Relaxed structures from a DFT study of interstitial Cr inside the layer in free-standing monolayer 2H-MoSe2

They can include metastable forms and reference structures, such as a clean host or a free molecule. Learned potentials proposed many of the starting structures, and made any amorphous part.

A slab (CrMo36Se72, net moment 6 μB), relaxed in HSE06:
109
Lattice="19.6876 0 0 -9.8438 17.05 0 0 0 19" pbc="T T F"
Cr 0 0 6.928
Se 0.001 1.937 8.718
Se 3.303 1.907 8.742
Se 16.386 1.907 8.743
Se 9.845 13.236 8.742
Se -8.166 16.082 8.717
Se 8.167 16.082 8.718
Se 6.573 1.897 8.766
Se 9.845 1.895 8.77
Se 13.116 1.897 8.766
Se 4.929 4.743 8.765
Se 8.206 4.737 8.771
Se 11.483 4.737 8.772
Se 14.76 4.743 8.766
Se -1.647 4.751 8.757
Se 1.649 4.751 8.757
Se -3.282 7.583 8.768
Se 0.001 7.583 8.766
Se 3.283 7.583 8.768
Se 6.564 7.578 8.77
Se 9.845 7.575 8.772
Se 13.126 7.577 8.77
Se -4.918 10.416 8.768
Se -1.639 10.42 8.77
Se 1.64 10.42 8.77
Se 4.919 10.416 8.768
Se 8.201 10.41 8.765
Se 11.488 10.41 8.766
Se -6.553 13.247 8.757
Se 6.554 13.247 8.757
Se -3.276 13.258 8.766
Se 0.001 13.26 8.77
Se 3.277 13.258 8.766
Se -4.905 16.102 8.757
Se -1.635 16.102 8.768
Se 1.636 16.102 8.768
Se 4.906 16.102 8.757
Mo 0.001 0 10.362
Mo 3.295 0.016 10.397
Mo 6.568 0 10.415
Mo 9.845 0 10.421
Mo 13.121 0 10.415
Mo 16.394 0.016 10.396
Mo 1.662 2.845 10.396
Mo 4.929 2.845 10.41
Mo 8.206 2.843 10.421
Mo 11.483 2.843 10.421
Mo 14.76 2.845 10.411
Mo 18.028 2.845 10.396
Mo -3.283 5.688 10.415
Mo 0.001 5.683 10.408
Mo 3.285 5.688 10.415
Mo 6.565 5.685 10.42
Mo 9.844 5.683 10.423
Mo 13.124 5.685 10.421
Mo -4.921 8.525 10.421
Mo -1.64 8.525 10.419
Mo 1.642 8.525 10.419
Mo 4.923 8.525 10.42
Mo 8.204 8.522 10.42
Mo 11.486 8.522 10.421
Mo -6.559 11.362 10.415
Mo -3.28 11.366 10.419
Mo 0.001 11.367 10.421
Mo 3.282 11.366 10.419
Mo 6.561 11.362 10.415
Mo 9.845 11.36 10.41
Mo -4.921 14.208 10.408
Mo -1.639 14.208 10.419
Mo 1.641 14.208 10.419
Mo 4.923 14.208 10.408
Mo 8.211 14.189 10.396
Mo 11.478 14.189 10.396
Se 0.001 1.883 12.025
Se -8.213 16.109 12.025
Se 8.214 16.109 12.025
Se 3.284 1.896 12.054
Se 6.562 1.895 12.066
Se 9.844 1.894 12.072
Se 13.127 1.895 12.066
Se 16.405 1.895 12.054
Se -1.641 4.728 12.056
Se 1.642 4.728 12.056
Se 4.922 4.735 12.066
Se 8.204 4.736 12.072
Se 11.485 4.736 12.072
Se 14.767 4.735 12.066
Se -3.28 7.577 12.07
Se 0.001 7.573 12.066
Se 3.282 7.577 12.069
Se 6.563 7.578 12.072
Se 9.845 7.578 12.072
Se 13.126 7.578 12.072
Se -4.922 10.42 12.07
Se -1.64 10.419 12.07
Se 1.642 10.419 12.07
Se 4.923 10.42 12.069
Se 8.205 10.42 12.066
Se 11.484 10.42 12.066
Se -6.569 13.264 12.056
Se -3.285 13.264 12.066
Se 0.001 13.262 12.07
Se 3.287 13.264 12.066
Se 6.57 13.264 12.056
Se 9.845 13.259 12.054
Se -4.927 16.107 12.056
Se -1.641 16.103 12.07
Se 1.642 16.103 12.07
Se 4.929 16.107 12.056

A slab (CrMo36Se72, charge +2), relaxed in rev-vdW-DF2:
109
Lattice="19.8217 0 0 -9.9108 17.1661 0 0 0 19" pbc="T T F"
Se -1.651 4.956 7.709
Se -8.097 16.119 7.709
Se 4.794 16.119 7.71
Se 3.322 1.904 7.828
Se 6.617 1.915 7.822
Se 9.901 1.915 7.822
Se 13.197 1.904 7.828
Se 1.658 4.786 7.828
Se 4.964 4.773 7.828
Se 8.259 4.774 7.821
Se 11.554 4.773 7.828
Se 14.86 4.785 7.828
Se 3.315 7.634 7.822
Se 6.612 7.627 7.821
Se 9.906 7.627 7.821
Se 13.203 7.635 7.822
Se -3.322 7.676 7.825
Se 0.019 7.676 7.825
Se -4.953 10.492 7.818
Se -1.652 10.502 7.821
Se 1.649 10.492 7.818
Se 4.957 10.478 7.822
Se 8.259 10.481 7.828
Se 11.561 10.478 7.822
Se -6.576 13.312 7.825
Se -3.294 13.346 7.821
Se -0.01 13.346 7.821
Se 3.272 13.312 7.825
Se 6.595 13.337 7.828
Se 9.923 13.337 7.828
Se -4.906 16.205 7.825
Se -1.652 16.209 7.818
Se 1.602 16.205 7.825
Se -0.012 1.9 7.883
Se 16.531 1.9 7.883
Se 8.259 16.227 7.883
Mo 6.631 0.006 9.5
Mo 9.887 0.006 9.5
Cr 18.17 0.954 9.5
Mo 1.693 2.884 9.5
Mo 4.967 2.859 9.5
Mo 8.259 2.871 9.5
Mo 11.552 2.859 9.5
Mo 14.825 2.885 9.5
Mo -1.651 3.285 9.5
Mo 3.308 5.733 9.5
Mo 6.613 5.725 9.5
Mo 9.905 5.725 9.5
Mo 13.211 5.733 9.5
Mo -3.301 5.769 9.5
Mo -0.002 5.769 9.5
Mo -1.652 8.605 9.5
Mo 1.669 8.601 9.5
Mo 4.964 8.578 9.5
Mo 8.259 8.576 9.5
Mo 11.554 8.578 9.5
Mo 14.849 8.601 9.5
Mo -3.303 11.444 9.5
Mo -0.001 11.444 9.5
Mo 3.297 11.42 9.5
Mo 6.6 11.435 9.5
Mo 9.918 11.436 9.5
Mo 13.221 11.42 9.5
Mo -8.217 14.284 9.5
Mo -4.936 14.294 9.5
Mo -1.652 14.304 9.5
Mo 1.633 14.294 9.5
Mo 4.913 14.284 9.5
Mo 8.259 14.258 9.5
Mo -9.543 16.954 9.5
Mo 6.24 16.954 9.5
Mo -6.568 17.14 9.5
Mo 3.264 17.14 9.5
Se -0.012 1.901 11.117
Se 16.53 1.9 11.117
Se 8.259 16.226 11.117
Se 3.322 1.904 11.172
Se 6.617 1.915 11.178
Se 9.901 1.915 11.178
Se 13.196 1.904 11.172
Se 1.658 4.786 11.172
Se 4.964 4.773 11.171
Se 8.259 4.774 11.178
Se 11.554 4.773 11.171
Se 14.86 4.786 11.172
Se 3.315 7.635 11.178
Se 6.612 7.627 11.178
Se 9.906 7.627 11.178
Se 13.203 7.634 11.178
Se -3.322 7.676 11.174
Se 0.019 7.677 11.175
Se -4.953 10.492 11.182
Se -1.652 10.501 11.179
Se 1.649 10.492 11.182
Se 4.957 10.478 11.178
Se 8.259 10.481 11.171
Se 11.561 10.478 11.178
Se -6.576 13.312 11.175
Se -3.294 13.346 11.179
Se -0.01 13.346 11.179
Se 3.272 13.312 11.175
Se 6.595 13.337 11.172
Se 9.922 13.337 11.172
Se -4.906 16.205 11.175
Se -1.652 16.209 11.182
Se 1.602 16.205 11.175
Se -1.652 4.956 11.29
Se -8.097 16.119 11.291
Se 4.794 16.119 11.29

A slab (CrMo36Se72, charge +1, net moment 1 μB), relaxed in rev-vdW-DF2:
109
Lattice="19.8217 0 0 -9.9108 17.1661 0 0 0 19" pbc="T T F"
Se -1.654 4.962 7.711
Se -8.095 16.118 7.712
Se 4.777 16.112 7.716
Se 3.329 1.903 7.827
Se 6.62 1.913 7.822
Se 9.902 1.912 7.821
Se 13.201 1.9 7.826
Se 1.66 4.79 7.827
Se 4.964 4.773 7.829
Se 8.261 4.774 7.822
Se 11.559 4.771 7.826
Se 14.866 4.781 7.824
Se 3.315 7.637 7.821
Se 6.613 7.629 7.823
Se 9.908 7.628 7.821
Se 13.207 7.635 7.819
Se -3.321 7.682 7.82
Se 0.019 7.682 7.821
Se -4.951 10.495 7.816
Se -1.653 10.504 7.819
Se 1.646 10.493 7.816
Se 4.956 10.481 7.822
Se 8.26 10.486 7.83
Se 11.564 10.481 7.822
Se -6.573 13.313 7.825
Se -3.295 13.346 7.821
Se -0.014 13.344 7.819
Se 3.264 13.307 7.821
Se 6.593 13.341 7.83
Se 9.925 13.34 7.828
Se -4.903 16.204 7.825
Se -1.654 16.207 7.817
Se 1.593 16.199 7.821
Se -0.006 1.918 7.892
Se 16.531 1.873 7.872
Se 8.223 16.227 7.885
Mo 6.634 0.004 9.5
Mo 9.884 0.002 9.498
Cr 18.19 0.954 9.497
Mo 1.707 2.889 9.499
Mo 4.972 2.858 9.5
Mo 8.262 2.869 9.498
Mo 11.554 2.856 9.495
Mo 14.836 2.88 9.494
Mo -1.63 3.287 9.495
Mo 3.309 5.737 9.498
Mo 6.615 5.726 9.499
Mo 9.909 5.725 9.497
Mo 13.216 5.732 9.494
Mo -3.303 5.78 9.494
Mo 0.001 5.783 9.496
Mo -1.651 8.609 9.496
Mo 1.668 8.604 9.498
Mo 4.963 8.581 9.499
Mo 8.261 8.579 9.499
Mo 11.558 8.579 9.497
Mo 14.852 8.604 9.496
Mo -3.302 11.445 9.499
Mo -0.003 11.444 9.498
Mo 3.292 11.419 9.498
Mo 6.598 11.437 9.499
Mo 9.921 11.438 9.5
Mo 13.225 11.421 9.499
Mo -8.211 14.277 9.501
Mo -4.934 14.294 9.501
Mo -1.653 14.303 9.499
Mo 1.626 14.29 9.498
Mo 4.897 14.274 9.498
Mo 8.263 14.258 9.499
Mo 6.242 16.946 9.495
Mo -9.528 16.964 9.5
Mo -6.555 17.141 9.501
Mo 3.247 17.133 9.496
Se -0.008 1.922 11.103
Se 16.53 1.877 11.118
Se 8.222 16.229 11.111
Se 3.329 1.904 11.173
Se 6.621 1.914 11.176
Se 9.905 1.913 11.174
Se 13.202 1.902 11.164
Se 1.659 4.792 11.169
Se 4.964 4.774 11.169
Se 8.263 4.774 11.174
Se 11.561 4.771 11.165
Se 14.866 4.781 11.163
Se 3.314 7.637 11.175
Se 6.613 7.628 11.175
Se 9.91 7.627 11.174
Se 13.208 7.633 11.172
Se -3.321 7.68 11.171
Se 0.018 7.681 11.173
Se -4.951 10.492 11.18
Se -1.652 10.502 11.177
Se 1.646 10.492 11.18
Se 4.955 10.481 11.175
Se 8.26 10.485 11.169
Se 11.565 10.479 11.176
Se -6.573 13.312 11.175
Se -3.294 13.345 11.178
Se -0.013 13.344 11.178
Se 3.264 13.308 11.175
Se 6.592 13.341 11.168
Se 9.924 13.34 11.172
Se -4.902 16.204 11.176
Se -1.652 16.207 11.181
Se 1.594 16.201 11.174
Se -1.656 4.962 11.279
Se -8.096 16.118 11.289
Se 4.777 16.114 11.277

A slab (CrMo36Se72, net moment 2 μB), relaxed in rev-vdW-DF2:
109
Lattice="19.8217 0 0 -9.9108 17.1661 0 0 0 19" pbc="T T F"
Se -1.653 4.963 7.739
Se -8.069 16.102 7.699
Se 4.781 16.114 7.732
Se 3.323 1.902 7.827
Se 6.62 1.912 7.825
Se 9.906 1.91 7.83
Se 13.207 1.898 7.846
Se 1.65 4.791 7.837
Se 4.957 4.773 7.836
Se 8.261 4.773 7.83
Se 11.565 4.769 7.84
Se 14.873 4.782 7.847
Se 3.31 7.637 7.832
Se 6.61 7.628 7.831
Se 9.909 7.627 7.83
Se 13.211 7.633 7.832
Se -3.318 7.684 7.834
Se 0.017 7.686 7.835
Se -4.946 10.491 7.821
Se -1.65 10.504 7.827
Se 1.646 10.494 7.826
Se 4.953 10.481 7.831
Se 8.257 10.488 7.835
Se 11.566 10.479 7.826
Se -6.561 13.304 7.818
Se -3.286 13.342 7.821
Se -0.011 13.343 7.825
Se 3.262 13.308 7.831
Se 6.589 13.343 7.833
Se 9.926 13.338 7.824
Se -4.891 16.197 7.817
Se -1.648 16.204 7.82
Se 1.596 16.198 7.83
Se -0.005 1.898 7.896
Se 16.535 1.887 7.901
Se 8.257 16.226 7.891
Mo 6.637 -0.001 9.499
Mo 9.883 -0.001 9.505
Cr 18.183 0.953 9.509
Mo 1.698 2.886 9.501
Mo 4.969 2.853 9.5
Mo 8.261 2.866 9.503
Mo 11.553 2.853 9.508
Mo 14.831 2.884 9.521
Mo -1.643 3.297 9.53
Mo 3.304 5.737 9.507
Mo 6.611 5.724 9.505
Mo 9.909 5.724 9.506
Mo 13.217 5.735 9.509
Mo -3.302 5.797 9.515
Mo -0.003 5.798 9.516
Mo -4.968 8.609 9.507
Mo -1.651 8.618 9.51
Mo 1.666 8.609 9.51
Mo 4.961 8.581 9.507
Mo 8.26 8.58 9.504
Mo 11.559 8.58 9.504
Mo -6.591 11.42 9.5
Mo -3.299 11.447 9.504
Mo -0.003 11.447 9.507
Mo 3.289 11.42 9.508
Mo 6.595 11.438 9.505
Mo 9.924 11.439 9.5
Mo -8.194 14.269 9.489
Mo -4.925 14.289 9.496
Mo -1.651 14.301 9.503
Mo 1.623 14.288 9.507
Mo 4.888 14.271 9.51
Mo 8.262 14.258 9.495
Mo -9.528 16.95 9.467
Mo 6.236 16.946 9.516
Mo -6.543 17.128 9.488
Mo 3.241 17.127 9.509
Se -0.021 1.922 11.112
Se 16.533 1.897 11.127
Se 8.233 16.229 11.112
Se 3.32 1.893 11.167
Se 6.616 1.908 11.176
Se 9.901 1.91 11.181
Se 13.198 1.898 11.183
Se 1.655 4.786 11.175
Se 4.959 4.766 11.171
Se 8.26 4.771 11.179
Se 11.561 4.769 11.175
Se 14.865 4.788 11.186
Se 3.313 7.636 11.183
Se 6.612 7.628 11.179
Se 9.909 7.629 11.179
Se 13.207 7.638 11.182
Se -3.321 7.693 11.188
Se 0.018 7.692 11.189
Se -4.95 10.498 11.186
Se -1.653 10.509 11.187
Se 1.645 10.496 11.19
Se 4.955 10.482 11.182
Se 8.262 10.49 11.171
Se 11.566 10.484 11.176
Se -6.568 13.313 11.171
Se -3.292 13.346 11.181
Se -0.015 13.345 11.186
Se 3.26 13.307 11.186
Se 6.595 13.345 11.17
Se 9.93 13.348 11.164
Se -4.901 16.199 11.171
Se -1.654 16.205 11.184
Se 1.591 16.197 11.184
Se -1.653 4.984 11.301
Se -8.096 16.118 11.264
Se 4.774 16.108 11.291

A slab (CrMo36Se72, charge -1, net moment 3 μB), relaxed in rev-vdW-DF2:
109
Lattice="19.8217 0 0 -9.9108 17.1661 0 0 0 19" pbc="T T F"
Se -1.65 4.979 7.719
Se -8.071 16.102 7.719
Se 4.772 16.102 7.719
Se 3.318 1.889 7.831
Se 6.617 1.904 7.826
Se 9.905 1.904 7.826
Se 13.205 1.888 7.832
Se 1.647 4.783 7.831
Se 4.954 4.763 7.835
Se 8.261 4.767 7.828
Se 11.568 4.763 7.835
Se 14.876 4.782 7.832
Se 3.31 7.633 7.826
Se 6.612 7.624 7.828
Se 9.911 7.624 7.828
Se 13.213 7.633 7.826
Se -3.316 7.691 7.822
Se 0.017 7.691 7.822
Se -4.944 10.492 7.817
Se -1.65 10.506 7.818
Se 1.645 10.492 7.817
Se 4.954 10.48 7.826
Se 8.261 10.491 7.835
Se 11.569 10.48 7.826
Se -6.556 13.303 7.822
Se -3.284 13.338 7.818
Se -0.015 13.338 7.818
Se 3.256 13.302 7.822
Se 6.59 13.345 7.831
Se 9.932 13.345 7.831
Se -4.889 16.189 7.822
Se -1.65 16.198 7.817
Se 1.59 16.189 7.822
Se -0.015 1.895 7.896
Se 16.537 1.894 7.897
Se 8.261 16.228 7.896
Cr 18.172 0.95 9.5
Mo 4.968 2.845 9.5
Mo 11.554 2.845 9.5
Mo 1.694 2.88 9.5
Mo 8.261 2.86 9.5
Mo 14.828 2.88 9.5
Mo -1.65 3.304 9.5
Mo 3.3 5.734 9.5
Mo 6.611 5.719 9.5
Mo 9.912 5.719 9.5
Mo 13.222 5.734 9.5
Mo -3.293 5.807 9.5
Mo -0.006 5.807 9.5
Mo -4.964 8.609 9.5
Mo -1.65 8.622 9.5
Mo 1.665 8.609 9.5
Mo 4.96 8.578 9.5
Mo 8.261 8.578 9.5
Mo 11.562 8.578 9.5
Mo -6.585 11.416 9.5
Mo -3.296 11.444 9.5
Mo -0.004 11.444 9.5
Mo 3.286 11.416 9.5
Mo 6.593 11.438 9.5
Mo 9.929 11.438 9.5
Mo -8.176 14.265 9.5
Mo -4.916 14.28 9.5
Mo -1.65 14.295 9.5
Mo 1.617 14.28 9.5
Mo 4.876 14.265 9.5
Mo 8.261 14.255 9.5
Mo -9.521 16.939 9.5
Mo 6.222 16.939 9.5
Mo -6.533 17.111 9.5
Mo 3.233 17.111 9.5
Mo -3.27 17.157 9.5
Mo -0.029 17.157 9.5
Se -0.015 1.895 11.104
Se 16.537 1.894 11.104
Se 8.261 16.228 11.104
Se 3.318 1.888 11.169
Se 6.617 1.904 11.174
Se 9.905 1.904 11.174
Se 13.205 1.888 11.169
Se 1.647 4.783 11.169
Se 4.954 4.763 11.165
Se 8.261 4.767 11.173
Se 11.568 4.763 11.166
Se 14.876 4.783 11.169
Se 3.31 7.633 11.174
Se 6.612 7.624 11.173
Se 9.911 7.624 11.173
Se 13.213 7.633 11.174
Se -3.316 7.691 11.178
Se 0.017 7.691 11.178
Se -4.944 10.492 11.183
Se -1.65 10.506 11.182
Se 1.645 10.492 11.183
Se 4.953 10.48 11.174
Se 8.261 10.491 11.165
Se 11.569 10.48 11.174
Se -6.556 13.303 11.178
Se -3.285 13.338 11.182
Se -0.015 13.338 11.182
Se 3.256 13.302 11.178
Se 6.59 13.345 11.169
Se 9.932 13.345 11.169
Se -4.889 16.189 11.178
Se -1.65 16.198 11.183
Se 1.59 16.189 11.178
Se -1.65 4.979 11.281
Se -8.071 16.102 11.281
Se 4.772 16.102 11.281
